Relaxed crystal structures

CoP (Pnma), relaxed in PBE:
{"group": "Pnma", "cell": {"a": 5.066, "b": 3.268, "c": 5.542}, "sites": [["Co", "4c", 0.0001, 0.25, 0.1965], ["P", "4c", 0.1912, 0.25, 0.5823]]}

MnCoP (P-62m), relaxed in PBE:
{"group": "P-62m", "cell": {"a": 5.843, "c": 3.437}, "sites": [["Co", "3f", 0.2558, 0, 0], ["Mn", "3g", 0.5928, 0, 0.5], ["P", "2c", "1/3", "2/3", 0], ["P", "1b", 0, 0, 0.5]]}

MnCoP (F-43m), relaxed in PBE:
{"group": "F-43m", "cell": {"a": 5.354}, "sites": [["P", "4a", 0, 0, 0], ["Mn", "4b", 0.5, 0.5, 0.5], ["Co", "4c", 0.25, 0.25, 0.25]]}
